Relaxed structures: LaPd4Zn

Biaxial strain was applied to LaPd4Zn in the (100) plane. Positive strain is tensile. Indices refer to the conventional cell of the ordered crystal (Cmmm). The atoms and the rest of the lattice relaxed, so that the only stress is the imposed one.

LaPd4Zn (Cmmm), relaxed in TM (VASP):
{"group": "Cmmm", "cell": {"a": 5.502, "b": 8.763, "c": 4.431}, "sites": [["La", "2a", 0, 0, 0], ["Pd", "4f", 0.25, 0.25, 0.5], ["Pd", "4i", 0, 0.3383, 0], ["Zn", "2c", 0, 0.5, 0.5]]}

LaPd4Zn (Cmmm), relaxed in HSE06 (our DFT code):
{"group": "Cmmm", "cell": {"a": 5.58, "b": 8.751, "c": 4.479}, "sites": [["La", "2a", 0, 0, 0], ["Pd", "4f", 0.25, 0.25, 0.5], ["Pd", "4i", 0, 0.3378, 0], ["Zn", "2c", 0, 0.5, 0.5]]}

LaPd4Zn (Cmmm), relaxed in HISS (our DFT code):
{"group": "Cmmm", "cell": {"a": 5.595, "b": 8.718, "c": 4.484}, "sites": [["La", "2a", 0, 0, 0], ["Pd", "4f", 0.25, 0.25, 0.5], ["Pd", "4i", 0, 0.3383, 0], ["Zn", "2c", 0, 0.5, 0.5]]}

LaPd4Zn (Cmmm), -1.5% biaxial strain in the (100) plane, relaxed in r2SCAN (our DFT code):
{"group": "Cmmm", "cell": {"a": 5.641, "b": 8.615, "c": 4.399}, "sites": [["La", "2a", 0, 0, 0], ["Pd", "4f", 0.25, 0.25, 0.5], ["Pd", "4i", 0, 0.3375, 0], ["Zn", "2c", 0, 0.5, 0.5]]}

LaPd4Zn (Cmmm), -1.5% biaxial strain in the (100) plane, relaxed in PBEsol (our DFT code):
{"group": "Cmmm", "cell": {"a": 5.568, "b": 8.576, "c": 4.36}, "sites": [["La", "2a", 0, 0, 0], ["Pd", "4f", 0.25, 0.25, 0.5], ["Pd", "4i", 0, 0.337, 0], ["Zn", "2c", 0, 0.5, 0.5]]}

LaPd4Zn (Cmmm), -1.5% biaxial strain in the (100) plane, relaxed in TM (VASP):
{"group": "Cmmm", "cell": {"a": 5.58, "b": 8.631, "c": 4.365}, "sites": [["La", "2a", 0, 0, 0], ["Pd", "4f", 0.25, 0.25, 0.5], ["Pd", "4i", 0, 0.3378, 0], ["Zn", "2c", 0, 0.5, 0.5]]}

LaPd4Zn (Cmmm), -1.5% biaxial strain in the (100) plane, relaxed in HSE06 (our DFT code):
{"group": "Cmmm", "cell": {"a": 5.666, "b": 8.62, "c": 4.412}, "sites": [["La", "2a", 0, 0, 0], ["Pd", "4f", 0.25, 0.25, 0.5], ["Pd", "4i", 0, 0.3372, 0], ["Zn", "2c", 0, 0.5, 0.5]]}

LaPd4Zn (Cmmm), -1.5% biaxial strain in the (100) plane, relaxed in HISS (our DFT code):
{"group": "Cmmm", "cell": {"a": 5.681, "b": 8.588, "c": 4.417}, "sites": [["La", "2a", 0, 0, 0], ["Pd", "4f", 0.25, 0.25, 0.5], ["Pd", "4i", 0, 0.3376, 0], ["Zn", "2c", 0, 0.5, 0.5]]}

LaPd4Zn (Cmmm), -3% biaxial strain in the (100) plane, relaxed in r2SCAN (our DFT code):
{"group": "Cmmm", "cell": {"a": 5.743, "b": 8.484, "c": 4.332}, "sites": [["La", "2a", 0, 0, 0], ["Pd", "4f", 0.25, 0.25, 0.5], ["Pd", "4i", 0, 0.3366, 0], ["Zn", "2c", 0, 0.5, 0.5]]}

LaPd4Zn (Cmmm), -3% biaxial strain in the (100) plane, relaxed in PBEsol (our DFT code):
{"group": "Cmmm", "cell": {"a": 5.666, "b": 8.445, "c": 4.294}, "sites": [["La", "2a", 0, 0, 0], ["Pd", "4f", 0.25, 0.25, 0.5], ["Pd", "4i", 0, 0.3362, 0], ["Zn", "2c", 0, 0.5, 0.5]]}

LaPd4Zn (Cmmm), -3% biaxial strain in the (100) plane, relaxed in TM (VASP):
{"group": "Cmmm", "cell": {"a": 5.672, "b": 8.5, "c": 4.298}, "sites": [["La", "2a", 0, 0, 0], ["Pd", "4f", 0.25, 0.25, 0.5], ["Pd", "4i", 0, 0.3372, 0], ["Zn", "2c", 0, 0.5, 0.5]]}

LaPd4Zn (Cmmm), -3% biaxial strain in the (100) plane, relaxed in HSE06 (our DFT code):
{"group": "Cmmm", "cell": {"a": 5.767, "b": 8.489, "c": 4.344}, "sites": [["La", "2a", 0, 0, 0], ["Pd", "4f", 0.25, 0.25, 0.5], ["Pd", "4i", 0, 0.3363, 0], ["Zn", "2c", 0, 0.5, 0.5]]}

LaPd4Zn (Cmmm), -3% biaxial strain in the (100) plane, relaxed in HISS (our DFT code):
{"group": "Cmmm", "cell": {"a": 5.782, "b": 8.457, "c": 4.35}, "sites": [["La", "2a", 0, 0, 0], ["Pd", "4f", 0.25, 0.25, 0.5], ["Pd", "4i", 0, 0.3367, 0], ["Zn", "2c", 0, 0.5, 0.5]]}

LaPd4Zn (Cmmm), -4.5% biaxial strain in the (100) plane, relaxed in r2SCAN (our DFT code):
{"group": "Cmmm", "cell": {"a": 5.865, "b": 8.353, "c": 4.265}, "sites": [["La", "2a", 0, 0, 0], ["Pd", "4f", 0.25, 0.25, 0.5], ["Pd", "4i", 0, 0.3355, 0], ["Zn", "2c", 0, 0.5, 0.5]]}

LaPd4Zn (Cmmm), -4.5% biaxial strain in the (100) plane, relaxed in PBEsol (our DFT code):
{"group": "Cmmm", "cell": {"a": 5.782, "b": 8.314, "c": 4.228}, "sites": [["La", "2a", 0, 0, 0], ["Pd", "4f", 0.25, 0.25, 0.5], ["Pd", "4i", 0, 0.3352, 0], ["Zn", "2c", 0, 0.5, 0.5]]}

LaPd4Zn (Cmmm), -4.5% biaxial strain in the (100) plane, relaxed in TM (VASP):
{"group": "Cmmm", "cell": {"a": 5.785, "b": 8.368, "c": 4.232}, "sites": [["La", "2a", 0, 0, 0], ["Pd", "4f", 0.25, 0.25, 0.5], ["Pd", "4i", 0, 0.3362, 0], ["Zn", "2c", 0, 0.5, 0.5]]}

LaPd4Zn (Cmmm), -4.5% biaxial strain in the (100) plane, relaxed in HSE06 (our DFT code):
{"group": "Cmmm", "cell": {"a": 5.887, "b": 8.357, "c": 4.277}, "sites": [["La", "2a", 0, 0, 0], ["Pd", "4f", 0.25, 0.25, 0.5], ["Pd", "4i", 0, 0.3352, 0], ["Zn", "2c", 0, 0.5, 0.5]]}

LaPd4Zn (Cmmm), -4.5% biaxial strain in the (100) plane, relaxed in HISS (our DFT code):
{"group": "Cmmm", "cell": {"a": 5.903, "b": 8.326, "c": 4.283}, "sites": [["La", "2a", 0, 0, 0], ["Pd", "4f", 0.25, 0.25, 0.5], ["Pd", "4i", 0, 0.3355, 0], ["Zn", "2c", 0, 0.5, 0.5]]}

LaPd4Zn (Cmmm), -4.5% biaxial strain in the (100) plane, other dimensions held, relaxed in r2SCAN (our DFT code):
{"group": "Cmmm", "cell": {"a": 5.552, "b": 8.353, "c": 4.265}, "sites": [["La", "2a", 0, 0, 0], ["Pd", "4f", 0.25, 0.25, 0.5], ["Pd", "4i", 0, 0.337, 0], ["Zn", "2c", 0, 0.5, 0.5]]}

LaPd4Zn (Cmmm), -4.5% biaxial strain in the (100) plane, other dimensions held, relaxed in PBEsol (our DFT code):
{"group": "Cmmm", "cell": {"a": 5.483, "b": 8.314, "c": 4.228}, "sites": [["La", "2a", 0, 0, 0], ["Pd", "4f", 0.25, 0.25, 0.5], ["Pd", "4i", 0, 0.3367, 0], ["Zn", "2c", 0, 0.5, 0.5]]}

LaPd4Zn (Cmmm), -4.5% biaxial strain in the (100) plane, other dimensions held, relaxed in TM (VASP):
{"group": "Cmmm", "cell": {"a": 5.502, "b": 8.368, "c": 4.232}, "sites": [["La", "2a", 0, 0, 0], ["Pd", "4f", 0.25, 0.25, 0.5], ["Pd", "4i", 0, 0.3373, 0], ["Zn", "2c", 0, 0.5, 0.5]]}

LaPd4Zn (Cmmm), -4.5% biaxial strain in the (100) plane, other dimensions held, relaxed in HSE06 (our DFT code):
{"group": "Cmmm", "cell": {"a": 5.58, "b": 8.357, "c": 4.277}, "sites": [["La", "2a", 0, 0, 0], ["Pd", "4f", 0.25, 0.25, 0.5], ["Pd", "4i", 0, 0.3368, 0], ["Zn", "2c", 0, 0.5, 0.5]]}

LaPd4Zn (Cmmm), -4.5% biaxial strain in the (100) plane, other dimensions held, relaxed in HISS (our DFT code):
{"group": "Cmmm", "cell": {"a": 5.594, "b": 8.326, "c": 4.283}, "sites": [["La", "2a", 0, 0, 0], ["Pd", "4f", 0.25, 0.25, 0.5], ["Pd", "4i", 0, 0.337, 0], ["Zn", "2c", 0, 0.5, 0.5]]}
